Relaxed structures from a DFT study of an O vacancy holding one H in amorphous InGaZnO4 (cooled at 3 K/ps)

They can include metastable forms and reference structures, such as a clean host or a free molecule. Learned potentials proposed many of the starting structures, and made any amorphous part.

A periodic cell (24 Ga, 24 In, 96 O and 24 Zn atoms), relaxed in r2SCAN:
168
Lattice="12.8569 0 0 0 12.8569 0 0 0 12.8569" pbc="T T T"
Ga 9.704 7.388 0.019
Ga 2.363 1.091 0.126
O 3.834 12.81 0.087
In 8.078 2.998 0.23
O 9.795 9.169 0.253
Zn 2.358 11.085 0.297
O 1.059 12.586 0.292
Zn 10.201 0.04 0.527
O 11.083 6.217 0.579
O 6.659 9.325 0.65
O 6.43 4.519 0.779
O 3.605 7.259 0.887
Zn 4.371 9.013 0.915
In 5.578 0.729 1.018
O 8.11 6.868 0.963
Ga 4.63 4.16 1.092
O 0.082 8.825 1.138
Zn 0.318 3.468 1.274
O 1.121 5.242 1.328
Zn 7.489 11.054 1.27
Zn 0.082 6.916 1.421
In 11.103 10.201 1.496
O 4.319 2.375 1.567
O 7.292 1.727 1.702
O 1.556 1.943 1.666
O 9.385 4.029 1.679
O 9.258 11.672 1.741
O 11.271 0.808 2.006
O 2.842 10.275 2.036
Ga 6.922 8.166 2.113
O 6.03 11.923 2.194
In 0.346 0.194 2.309
Zn 10.443 2.48 2.354
In 7.742 5.243 2.407
Ga 10.818 5.308 2.39
O 3.884 4.955 2.581
O 11.855 3.777 2.848
Ga 2.071 5.364 2.826
O 5.119 8.925 2.754
In 1.283 9.192 2.812
O 12.843 11.048 2.75
O 6.355 6.645 3.089
In 4.265 7.027 3.134
O 12.079 6.533 3.161
O 8.142 8.981 3.192
In 4.5 11.006 3.179
In 3.012 2.142 3.258
Ga 7.415 2.203 3.445
O 2.12 7.165 3.386
O 10.776 9.508 3.437
Zn 9.589 12.663 3.39
O 9.44 6.035 3.499
O 3.52 0.032 3.579
O 9.195 1.774 3.781
Zn 9.819 7.942 3.764
O 7.014 3.94 3.889
O 1.781 3.955 4.009
O 0.96 0.966 4.295
O 6.409 1.234 4.613
Ga 7.761 10.01 4.615
Zn 12.785 3.778 4.694
In 11.916 10.605 4.729
O 0.52 8.883 4.82
O 5.953 10.689 4.845
O 8.469 11.712 4.794
O 11.039 12.547 4.766
Zn 6.129 5.319 4.993
O 3.803 2.59 5.146
O 4.286 6.014 5.114
In 12.611 6.94 5.135
O 3.254 10.426 5.346
In 2.488 12.582 5.32
Zn 9.732 2.504 5.444
Zn 3.095 4.398 5.44
Ga 12.402 0.687 5.469
Zn 9.457 5.872 5.534
O 10.62 7.446 5.65
O 11.768 2.448 5.701
O 0.8 11.405 5.664
Ga 5.47 2.291 5.805
In 6.722 12.381 5.888
O 0.215 5.188 6.106
O 8.188 9.044 6.117
Ga 1.646 9.715 6.099
O 7.511 6.218 6.168
Ga 4.815 10.006 6.231
O 9.453 4.145 6.342
O 5.291 8.272 6.254
Zn 9.755 12.098 6.422
O 5.859 3.924 6.585
Ga 3.992 6.856 6.791
O 2.53 8.05 6.827
O 11.034 10.608 6.752
Ga 6.961 7.828 6.924
Zn 10.048 8.897 6.915
O 9.583 1.232 7.02
O 5.936 1.061 7.126
O 2.854 0.299 7.233
O 12.377 0.283 7.33
O 3.033 5.052 7.286
In 7.747 4.488 7.498
O 5.377 11.166 7.506
O 8.076 11.883 7.513
O 0.684 9.764 7.736
In 11.309 2.189 7.835
Zn 4.556 3.979 8.093
In 1.087 4.928 8.105
Ga 12.368 11.259 8.08
Zn 1.325 0.956 8.182
O 5.206 6.511 8.163
In 7.927 0.992 8.358
O 0.413 2.738 8.422
Ga 1.642 8.31 8.465
In 4.502 0.35 8.565
O 0.534 6.912 8.634
O 7.332 8.442 8.633
O 10.236 8.243 8.702
O 7.518 2.936 8.824
O 8.59 5.683 8.947
In 7.004 10.654 8.912
O 3.898 2.347 8.986
O 1.02 12.176 9.289
Ga 8.739 7.439 9.352
O 2.839 9.365 9.351
Zn 11.733 7.337 9.544
O 10.538 2.955 9.634
O 6.378 12.764 9.593
O 11.461 11.199 9.684
Ga 2.269 10.999 9.921
O 5.15 4.488 10.024
Ga 5.037 6.342 9.976
O 1.605 4.474 10.102
O 8.877 0.54 10.243
Zn 9.701 4.668 10.198
O 3.734 12.076 10.204
O 11.382 5.608 10.409
Zn 6.744 3.453 10.48
O 5.665 9.989 10.486
In 0.268 2.902 10.639
O 8.369 10.336 10.555
In 3.36 3.457 10.691
O 3.451 6.984 10.724
Zn 4.064 8.821 10.766
O 12.027 1.132 10.889
Ga 10.249 1.597 10.864
In 10.343 9.983 10.991
Ga 7.265 0.404 11.144
O 11.695 8.433 11.143
O 6.141 7.087 11.237
O 8.815 7.468 11.222
In 12.719 12.08 11.236
O 2.059 2.022 11.476
O 8.232 4.373 11.495
O 1.289 10.463 11.475
Ga 4.901 11.473 11.535
In 7.193 8.916 11.552
O 6.577 1.986 11.824
Ga 12.324 5.603 11.954
Zn 0.484 8.751 12.009
O 0.944 6.787 12.128
Zn 7.19 5.867 12.258
O 3.877 10.099 12.299
O 12.422 3.815 12.381
Ga 2.782 6.318 12.384
O 6.492 12.117 12.371
O 3.566 4.598 12.482
O 11.19 11.418 12.531
O 9.645 1.69 12.589

A periodic cell (24 Ga, 1 H, 24 In, 95 O and 24 Zn atoms, charge +1), relaxed in r2SCAN:
168
Lattice="12.8569 0 0 0 12.8569 0 0 0 12.8569" pbc="T T T"
Ga 2.357 1.083 0.12
Ga 9.654 7.352 0.088
O 3.834 12.814 0.079
In 8.079 2.977 0.244
H 2.527 4.286 0.216
O 9.759 9.15 0.213
Zn 2.395 11.092 0.3
O 1.065 12.573 0.266
Zn 10.198 12.852 0.517
O 10.94 6.23 0.75
O 6.637 9.321 0.687
O 6.411 4.516 0.77
O 3.924 7.278 0.863
Zn 4.496 9.123 0.939
O 8.022 6.872 0.994
In 5.561 0.684 1.069
O 0.03 8.798 1.103
Zn 0.401 3.687 1.345
Ga 4.718 4.103 1.271
Zn 12.751 6.859 1.258
Zn 7.481 11.039 1.311
In 11.059 10.166 1.494
O 1.535 1.945 1.632
O 4.295 2.346 1.605
O 7.272 1.696 1.704
O 9.326 3.983 1.72
O 9.253 11.635 1.749
O 11.233 0.749 2.027
O 2.848 10.241 2.02
Ga 6.871 8.135 2.162
O 5.992 11.862 2.218
In 0.329 0.181 2.278
Zn 10.436 2.445 2.334
In 7.738 5.241 2.428
Ga 10.771 5.289 2.403
O 3.746 4.958 2.541
Ga 1.816 5.307 2.557
O 12.839 11.027 2.728
O 11.828 3.747 2.809
O 5.109 8.898 2.829
In 1.261 9.146 2.752
O 12.199 6.398 3.122
O 6.316 6.601 3.14
In 4.2 6.984 3.121
O 2.07 7.124 3.173
O 8.124 8.967 3.198
In 4.468 10.967 3.246
In 2.917 2.13 3.287
Ga 7.411 2.182 3.443
O 10.805 9.445 3.436
Zn 9.61 12.665 3.381
O 3.512 0.014 3.593
O 9.438 6.019 3.551
O 9.188 1.766 3.789
O 6.941 3.911 3.845
Zn 9.76 7.94 3.807
O 1.718 3.989 3.982
O 0.961 0.952 4.278
O 6.386 1.209 4.595
Ga 7.768 10.038 4.598
Zn 12.755 3.791 4.677
In 11.933 10.599 4.704
O 0.553 8.868 4.79
O 8.465 11.733 4.783
O 11.046 12.537 4.773
O 5.959 10.647 4.893
Zn 6.143 5.336 4.987
O 3.791 2.627 5.122
O 4.283 6.033 5.12
In 12.61 6.942 5.076
Zn 3.048 4.45 5.328
In 2.489 12.568 5.334
Zn 9.72 2.493 5.445
O 3.276 10.405 5.377
Ga 12.399 0.696 5.458
Zn 9.516 5.84 5.578
O 11.768 2.453 5.704
O 10.635 7.444 5.654
O 0.809 11.389 5.678
Ga 5.46 2.302 5.767
In 6.71 12.381 5.89
O 0.09 5.203 6.124
O 8.24 9.07 6.092
Ga 1.649 9.694 6.089
O 7.545 6.216 6.181
Ga 4.822 9.979 6.292
O 9.48 4.118 6.385
Zn 9.756 12.099 6.419
O 5.906 3.925 6.534
O 5.289 8.239 6.462
O 11.049 10.609 6.738
Ga 3.969 6.814 6.807
O 2.523 8.021 6.829
Ga 7.056 7.858 6.872
Zn 10.094 8.9 6.921
O 9.584 1.237 7.037
O 5.939 1.084 7.112
O 2.868 0.325 7.237
O 2.914 5.042 7.209
O 12.377 0.297 7.324
In 7.764 4.49 7.522
O 5.383 11.18 7.528
O 8.077 11.887 7.509
O 0.678 9.735 7.727
In 11.299 2.218 7.826
Zn 4.543 4.101 7.975
Zn 1.304 0.927 8.141
In 1.002 4.937 8.052
Ga 12.371 11.245 8.066
O 5.095 6.147 8.199
In 7.912 1.001 8.356
O 0.435 2.737 8.463
Ga 1.668 8.325 8.473
In 4.52 0.397 8.553
O 7.308 8.382 8.626
O 10.209 8.259 8.722
O 7.504 2.946 8.846
O 0.626 6.903 8.789
O 3.964 2.478 8.896
In 7.022 10.655 8.909
O 8.676 5.651 8.973
O 2.893 9.401 9.304
O 1.017 12.168 9.278
Ga 8.721 7.415 9.374
Zn 11.713 7.354 9.495
O 6.372 12.787 9.598
O 10.627 2.932 9.7
O 11.466 11.167 9.671
Ga 2.301 11.023 9.898
Ga 5.09 6.301 10.017
O 8.864 0.527 10.239
O 1.494 4.554 10.181
O 3.746 12.121 10.192
Zn 9.808 4.688 10.273
O 11.563 5.561 10.288
Zn 6.772 3.452 10.512
O 5.14 4.506 10.456
O 5.714 10.02 10.495
O 8.395 10.305 10.527
In 0.237 2.73 10.648
In 3.342 3.46 10.601
O 3.49 7.025 10.689
Zn 4.136 8.878 10.704
Ga 10.226 1.555 10.881
O 11.991 1.042 10.991
In 10.36 9.924 10.972
O 11.783 8.429 11.094
Ga 7.259 0.408 11.158
O 6.172 7.125 11.224
O 8.828 7.435 11.244
In 12.718 11.997 11.236
Ga 0.178 5.459 11.346
O 2.12 2.026 11.439
O 8.287 4.378 11.524
O 1.344 10.453 11.456
Ga 4.91 11.503 11.527
In 7.238 8.941 11.598
O 6.592 1.987 11.838
Zn 0.488 8.797 12.036
Zn 7.202 5.866 12.243
O 1.114 6.751 12.33
O 3.901 10.106 12.279
O 12.757 3.917 12.354
Ga 2.995 6.541 12.393
O 6.495 12.116 12.387
O 11.187 11.367 12.53
O 9.652 1.668 12.612
O 3.35 4.58 12.625

A periodic cell (24 Ga, 1 H, 24 In, 95 O and 24 Zn atoms, charge +1), relaxed in HSE06:
168
Lattice="12.8569 0 0 0 12.8569 0 0 0 12.8569" pbc="T T T"
Ga 2.346 1.094 0.134
Ga 9.651 7.352 0.088
O 3.821 12.836 0.089
In 8.081 2.972 0.246
H 2.542 4.292 0.219
O 9.805 9.142 0.219
Zn 2.411 11.121 0.31
O 1.055 12.592 0.276
Zn 10.206 0.003 0.534
O 6.656 9.317 0.668
O 6.411 4.514 0.774
O 10.936 6.232 0.753
O 3.929 7.286 0.855
Zn 4.499 9.129 0.933
O 8.024 6.875 0.984
In 5.553 0.69 1.062
O 0.042 8.798 1.114
Ga 4.724 4.098 1.284
Zn 12.747 6.862 1.26
Zn 7.477 11.046 1.307
Zn 0.398 3.688 1.35
In 11.071 10.172 1.5
O 4.302 2.349 1.628
O 7.252 1.707 1.703
O 1.542 1.937 1.656
O 9.312 3.983 1.72
O 9.253 11.639 1.754
O 11.242 0.765 2.033
O 2.847 10.254 2.034
Ga 6.875 8.144 2.152
O 5.971 11.865 2.195
In 0.323 0.181 2.281
Zn 10.432 2.455 2.359
In 7.733 5.246 2.419
Ga 10.765 5.297 2.401
O 3.762 4.974 2.539
Ga 1.84 5.307 2.562
O 12.84 11.03 2.724
O 11.818 3.76 2.816
O 5.112 8.909 2.818
In 1.27 9.147 2.751
O 12.192 6.401 3.126
O 6.318 6.613 3.117
In 4.211 6.994 3.107
O 2.09 7.135 3.146
O 8.112 8.982 3.198
In 4.47 10.976 3.244
In 2.925 2.111 3.297
Ga 7.41 2.193 3.441
O 10.808 9.462 3.435
Zn 9.598 12.664 3.394
O 9.427 6.032 3.528
O 3.52 0.007 3.631
O 9.182 1.77 3.796
O 6.936 3.922 3.828
Zn 9.754 7.958 3.798
O 1.727 3.983 3.98
O 0.957 0.925 4.283
O 6.419 1.218 4.618
Ga 7.753 10.041 4.602
Zn 12.762 3.798 4.684
In 11.94 10.6 4.699
O 0.557 8.849 4.78
O 8.452 11.73 4.798
O 11.047 12.527 4.776
O 5.95 10.662 4.891
Zn 6.141 5.33 4.991
O 3.813 2.632 5.103
O 4.287 6.048 5.114
In 12.583 6.942 5.069
Zn 3.067 4.451 5.316
In 2.478 12.544 5.345
O 3.273 10.399 5.396
Ga 12.393 0.692 5.457
Zn 9.73 2.477 5.466
Zn 9.479 5.848 5.55
O 10.623 7.441 5.633
O 11.778 2.447 5.723
O 0.811 11.364 5.663
Ga 5.466 2.296 5.771
In 6.708 12.378 5.903
O 0.091 5.22 6.125
O 8.229 9.064 6.082
Ga 1.646 9.675 6.084
O 7.528 6.218 6.192
O 9.44 4.125 6.348
Ga 4.824 9.981 6.292
Zn 9.753 12.086 6.424
O 5.908 3.918 6.539
O 5.289 8.245 6.467
O 11.052 10.602 6.734
Ga 3.969 6.817 6.803
O 2.529 8.025 6.843
Ga 7.05 7.862 6.875
Zn 10.091 8.89 6.911
O 5.929 1.071 7.111
O 9.599 1.23 7.059
O 2.874 0.324 7.231
O 2.909 5.032 7.198
O 12.389 0.279 7.318
In 7.768 4.484 7.518
O 5.404 11.166 7.527
O 8.071 11.896 7.518
O 0.673 9.73 7.719
In 11.321 2.176 7.844
Zn 4.538 4.099 7.974
In 1.01 4.941 8.042
Zn 1.31 0.909 8.146
Ga 12.364 11.228 8.073
O 5.068 6.156 8.203
In 7.915 1 8.358
O 0.433 2.725 8.479
Ga 1.657 8.326 8.47
In 4.518 0.405 8.553
O 7.321 8.39 8.62
O 10.207 8.205 8.687
O 7.487 2.937 8.828
O 0.631 6.893 8.78
O 3.953 2.471 8.904
In 7.028 10.657 8.913
O 8.647 5.639 8.984
O 2.853 9.397 9.335
O 1.013 12.159 9.289
Ga 8.719 7.405 9.371
Zn 11.714 7.346 9.5
O 6.367 12.79 9.594
O 10.612 2.915 9.683
O 11.461 11.171 9.678
Ga 2.294 11.027 9.923
Ga 5.086 6.292 10.018
O 8.853 0.535 10.237
O 1.495 4.544 10.169
O 3.754 12.114 10.183
Zn 9.81 4.681 10.263
O 11.563 5.565 10.313
O 5.127 4.495 10.431
Zn 6.78 3.456 10.506
O 5.721 10.013 10.488
O 8.399 10.286 10.525
In 3.338 3.458 10.598
In 0.251 2.718 10.654
O 3.51 7.026 10.711
Zn 4.127 8.886 10.702
Ga 10.223 1.554 10.877
O 11.99 1.043 10.976
In 10.36 9.936 10.992
Ga 7.248 0.424 11.149
O 11.803 8.476 11.056
O 6.199 7.107 11.196
O 8.844 7.455 11.239
In 12.708 12 11.239
Ga 0.189 5.444 11.344
O 2.125 2.041 11.454
O 8.287 4.367 11.53
O 1.342 10.48 11.483
Ga 4.923 11.496 11.507
In 7.234 8.926 11.58
O 6.599 1.997 11.836
Zn 0.481 8.808 12.047
Zn 7.203 5.856 12.25
O 12.769 3.903 12.344
O 1.118 6.742 12.321
O 3.911 10.122 12.276
Ga 2.994 6.536 12.402
O 6.481 12.135 12.373
O 11.19 11.371 12.537
O 9.641 1.661 12.601
O 3.36 4.582 12.629

A periodic cell (24 Ga, 1 H, 24 In, 95 O and 24 Zn atoms, charge +1), relaxed in r2SCAN:
168
Lattice="12.8569 0 0 0 12.8569 0 0 0 12.8569" pbc="T T T"
Ga 2.387 1.083 0.105
Ga 9.661 7.363 0.125
O 3.881 12.829 0.065
O 9.822 9.168 0.216
In 8.078 3.016 0.259
Zn 2.388 11.068 0.3
O 1.105 12.563 0.271
Zn 10.367 0.114 0.59
O 6.688 9.38 0.7
O 6.414 4.53 0.789
O 10.936 6.235 0.784
O 3.963 7.288 0.848
Zn 4.503 9.128 0.934
O 8.018 6.912 1.011
In 5.591 0.721 1.071
Ga 4.625 4.152 1.117
O 0.038 8.706 1.119
Zn 12.841 6.69 1.2
Zn 7.539 11.109 1.303
Zn 12.773 2.922 1.471
In 11.125 10.155 1.495
O 4.347 2.372 1.584
O 7.306 1.716 1.727
O 1.621 1.865 1.686
O 11.62 1.198 1.752
O 9.299 3.996 1.762
O 9.337 11.762 1.766
O 2.822 10.259 2.039
Ga 6.869 8.178 2.177
O 6.041 11.911 2.237
In 0.459 0.096 2.337
In 7.702 5.255 2.447
Ga 10.761 5.334 2.447
Zn 10.307 2.451 2.491
O 3.696 4.954 2.48
Ga 1.77 5.359 2.482
O 12.839 10.996 2.737
O 5.11 8.929 2.811
In 1.278 9.074 2.763
O 11.73 3.764 2.95
In 4.207 6.973 3.088
O 12.162 6.437 3.163
O 6.315 6.635 3.158
O 8.097 9.018 3.239
In 4.474 11.007 3.202
In 3.008 2.189 3.263
O 2.109 7.157 3.262
O 10.762 9.495 3.436
Ga 7.363 2.2 3.468
Zn 9.43 12.578 3.493
O 3.467 0.016 3.593
O 9.394 6.062 3.557
Zn 9.75 7.971 3.789
O 9.136 1.703 3.854
O 6.973 3.929 3.919
O 1.694 4.018 3.917
O 0.925 0.927 4.322
O 6.35 1.222 4.626
Zn 12.767 3.81 4.7
Ga 7.651 9.987 4.685
In 11.903 10.6 4.725
O 11.021 12.554 4.706
O 0.507 8.883 4.807
O 5.877 10.713 4.897
O 8.408 11.675 4.881
Zn 6.132 5.352 5.025
O 3.79 2.675 5.127
O 4.278 6.037 5.102
In 12.571 6.96 5.098
Zn 3.043 4.497 5.274
In 2.439 12.549 5.342
O 3.185 10.417 5.44
Ga 12.349 0.702 5.477
Zn 9.711 2.524 5.476
Zn 9.45 5.898 5.573
O 11.757 2.473 5.731
O 10.594 7.487 5.67
Ga 5.445 2.332 5.802
O 0.738 11.386 5.769
In 6.664 12.398 5.942
Ga 1.582 9.673 6.134
O 0.14 5.228 6.153
O 7.509 6.234 6.217
O 8.084 9.048 6.193
O 5.212 8.305 6.322
Ga 4.76 10.042 6.304
O 9.476 4.163 6.375
Zn 9.732 12.114 6.469
O 5.892 3.939 6.602
Ga 3.953 6.851 6.773
O 11.002 10.63 6.754
O 2.425 7.957 6.866
Zn 9.967 8.943 6.891
O 9.579 1.248 7.049
Ga 6.867 7.801 6.998
O 2.867 0.339 7.225
O 5.924 1.122 7.154
O 3.025 5.039 7.241
O 12.342 0.317 7.347
In 7.774 4.518 7.535
O 8.056 11.913 7.549
O 5.368 11.212 7.551
O 0.596 9.66 7.775
In 11.296 2.224 7.852
In 1.098 4.826 7.976
Zn 4.57 4.01 8.064
O 5.256 6.465 8.088
Ga 12.351 11.249 8.08
Zn 1.314 0.937 8.153
In 7.901 1.021 8.373
O 0.444 2.747 8.458
Ga 1.677 8.334 8.535
In 4.498 0.392 8.579
O 10.13 8.317 8.695
O 7.249 8.425 8.704
O 7.606 2.973 8.864
In 7.023 10.682 8.95
O 3.856 2.408 8.972
O 8.697 5.687 8.989
O 0.713 6.855 9.012
O 2.916 9.434 9.289
O 1.014 12.159 9.257
Ga 8.671 7.449 9.401
Zn 11.574 7.395 9.437
O 6.37 12.815 9.629
O 11.444 11.235 9.694
O 10.698 2.978 9.751
Ga 5.161 6.376 9.908
Ga 2.303 11.037 9.914
O 5.191 4.516 10.02
O 1.547 4.528 10.145
O 8.88 0.561 10.241
O 3.743 12.126 10.218
Zn 9.841 4.735 10.288
O 11.629 5.583 10.265
Zn 6.825 3.525 10.5
O 5.722 10.054 10.536
O 3.563 7.04 10.63
O 8.412 10.33 10.56
In 0.225 2.845 10.665
In 3.432 3.448 10.714
Ga 0.491 5.972 10.743
Zn 4.146 8.902 10.713
Ga 10.243 1.574 10.898
O 12.025 1.114 11.047
O 11.873 8.488 10.996
In 10.383 9.954 11.001
Ga 7.276 0.459 11.171
O 6.224 7.104 11.203
In 12.737 12.046 11.241
O 8.884 7.488 11.257
O 2.087 2.038 11.448
O 8.315 4.424 11.539
O 1.34 10.469 11.453
In 7.249 8.953 11.614
Ga 4.916 11.543 11.567
O 6.596 2.054 11.82
Zn 0.518 8.806 12.079
O 1.247 6.807 12.186
Zn 7.185 5.876 12.3
O 3.907 10.122 12.292
Ga 3.132 6.442 12.358
O 6.529 12.165 12.406
O 3.568 4.617 12.471
O 9.632 1.69 12.614
O 0.007 3.812 12.583
O 11.234 11.414 12.575
H 0.855 4.257 12.746

A periodic cell (24 Ga, 1 H, 24 In, 95 O and 24 Zn atoms, charge +1), relaxed in HSE06:
168
Lattice="12.8569 0 0 0 12.8569 0 0 0 12.8569" pbc="T T T"
Ga 2.383 1.092 0.113
Ga 9.656 7.365 0.121
O 3.881 12.852 0.059
O 9.858 9.163 0.219
In 8.085 3.011 0.264
Zn 2.397 11.089 0.31
O 1.103 12.579 0.279
Zn 10.37 0.119 0.605
O 6.7 9.377 0.685
O 6.411 4.528 0.788
O 10.926 6.24 0.785
O 3.951 7.297 0.847
Zn 4.5 9.131 0.93
O 8.017 6.914 0.996
In 5.591 0.731 1.06
Ga 4.625 4.149 1.119
O 0.05 8.71 1.127
Zn 12.829 6.696 1.227
Zn 7.531 11.119 1.296
Zn 12.788 2.922 1.496
In 11.136 10.156 1.501
O 4.351 2.373 1.596
O 7.292 1.728 1.731
O 1.632 1.85 1.708
O 11.622 1.2 1.775
O 9.285 4 1.762
O 9.332 11.771 1.772
O 2.821 10.274 2.054
Ga 6.87 8.184 2.165
O 6.02 11.917 2.216
In 0.451 0.096 2.34
In 7.688 5.26 2.435
Ga 10.745 5.343 2.444
Zn 10.309 2.47 2.498
O 3.703 4.967 2.473
Ga 1.783 5.351 2.465
O 12.841 10.999 2.729
O 5.111 8.939 2.803
In 1.292 9.07 2.76
O 11.722 3.784 2.957
O 6.308 6.646 3.128
In 4.21 6.978 3.075
O 12.111 6.473 3.175
O 2.123 7.167 3.247
O 8.094 9.024 3.227
In 4.481 11.012 3.202
In 3.024 2.162 3.269
O 10.755 9.526 3.44
Ga 7.367 2.208 3.472
O 9.371 6.072 3.538
Zn 9.432 12.589 3.502
O 3.489 0.007 3.637
Zn 9.763 7.98 3.778
O 9.14 1.717 3.856
O 6.964 3.938 3.897
O 1.7 4.006 3.905
O 0.928 0.897 4.326
O 6.389 1.23 4.656
Zn 12.77 3.816 4.702
Ga 7.66 10.01 4.658
In 11.918 10.606 4.717
O 11.027 12.548 4.716
O 0.512 8.87 4.799
O 5.882 10.708 4.895
O 8.396 11.692 4.887
Zn 6.129 5.337 5.032
O 3.819 2.675 5.101
O 4.285 6.05 5.097
In 12.557 6.96 5.092
Zn 3.058 4.491 5.247
In 2.443 12.534 5.36
Ga 12.354 0.696 5.479
Zn 9.726 2.505 5.5
Zn 9.431 5.895 5.545
O 3.195 10.41 5.466
O 10.593 7.477 5.653
O 0.753 11.368 5.746
Ga 5.453 2.325 5.813
O 11.773 2.463 5.753
In 6.657 12.388 5.959
Ga 1.586 9.662 6.125
O 0.118 5.241 6.151
O 7.501 6.237 6.224
O 8.118 9.063 6.151
O 9.441 4.164 6.343
Ga 4.773 10.027 6.305
O 5.225 8.292 6.384
Zn 9.73 12.101 6.473
O 5.905 3.929 6.602
Ga 3.947 6.839 6.773
O 11.017 10.628 6.751
Ga 6.925 7.84 6.945
O 2.44 7.966 6.871
Zn 9.997 8.932 6.881
O 9.598 1.238 7.073
O 2.876 0.348 7.228
O 5.914 1.105 7.157
O 2.981 5.014 7.198
O 12.36 0.297 7.344
In 7.782 4.511 7.534
O 5.395 11.193 7.542
O 8.052 11.917 7.558
O 0.6 9.662 7.764
In 11.318 2.18 7.872
In 1.086 4.807 7.957
Zn 4.577 4.084 8.072
O 5.155 6.348 8.118
Ga 12.349 11.234 8.092
Zn 1.316 0.918 8.161
In 7.908 1.014 8.378
O 0.44 2.739 8.472
Ga 1.671 8.336 8.524
In 4.496 0.431 8.593
O 10.112 8.262 8.663
O 7.245 8.414 8.671
O 7.592 2.959 8.845
O 3.876 2.441 8.977
O 8.67 5.67 9.003
O 0.718 6.848 8.986
In 7.017 10.683 8.952
O 2.881 9.428 9.321
O 1.011 12.147 9.271
Ga 8.651 7.436 9.396
Zn 11.559 7.393 9.452
O 6.368 12.821 9.627
O 10.688 2.961 9.734
O 11.443 11.233 9.703
Ga 5.151 6.355 9.936
Ga 2.3 11.04 9.937
O 1.541 4.518 10.13
O 5.201 4.506 10.086
O 8.878 0.568 10.245
O 3.753 12.121 10.203
Zn 9.849 4.727 10.282
O 11.638 5.589 10.273
Zn 6.845 3.513 10.497
O 5.729 10.051 10.535
O 8.415 10.305 10.543
In 0.246 2.835 10.68
In 3.431 3.458 10.718
Ga 0.509 5.98 10.704
O 3.582 7.044 10.668
Zn 4.141 8.908 10.716
Ga 10.246 1.576 10.9
O 12.03 1.111 11.02
O 11.881 8.528 10.966
In 10.38 9.963 11.017
Ga 7.275 0.464 11.166
O 6.262 7.101 11.173
O 8.901 7.512 11.247
In 12.729 12.044 11.246
O 2.1 2.049 11.457
O 8.325 4.411 11.548
O 1.337 10.488 11.477
In 7.248 8.948 11.604
Ga 4.922 11.545 11.556
O 6.614 2.05 11.829
Zn 0.509 8.804 12.08
O 1.244 6.806 12.153
Zn 7.188 5.864 12.298
O 3.914 10.14 12.293
Ga 3.116 6.433 12.375
O 6.522 12.173 12.395
O 3.569 4.616 12.477
O 9.636 1.687 12.611
O 12.798 3.756 12.585
O 11.237 11.418 12.582
H 0.665 4.373 12.766
